Relaxed crystal structures

TiTa2C2 (R-3m), relaxed in r2SCAN:
{"group": "R-3m", "cell": {"a": 3.11, "c": 22.142}, "sites": [["Ti", "3a", 0, 0, 0], ["Ta", "6c", 0, 0, 0.2218], ["C", "6c", 0, 0, 0.3911]]}

HfTiC2 (R-3m), relaxed in PBE:
{"group": "R-3m", "cell": {"a": 3.188, "c": 15.537}, "sites": [["Ti", "3a", 0, 0, 0], ["Hf", "3b", 0, 0, 0.5], ["C", "6c", 0, 0, 0.2542]]}
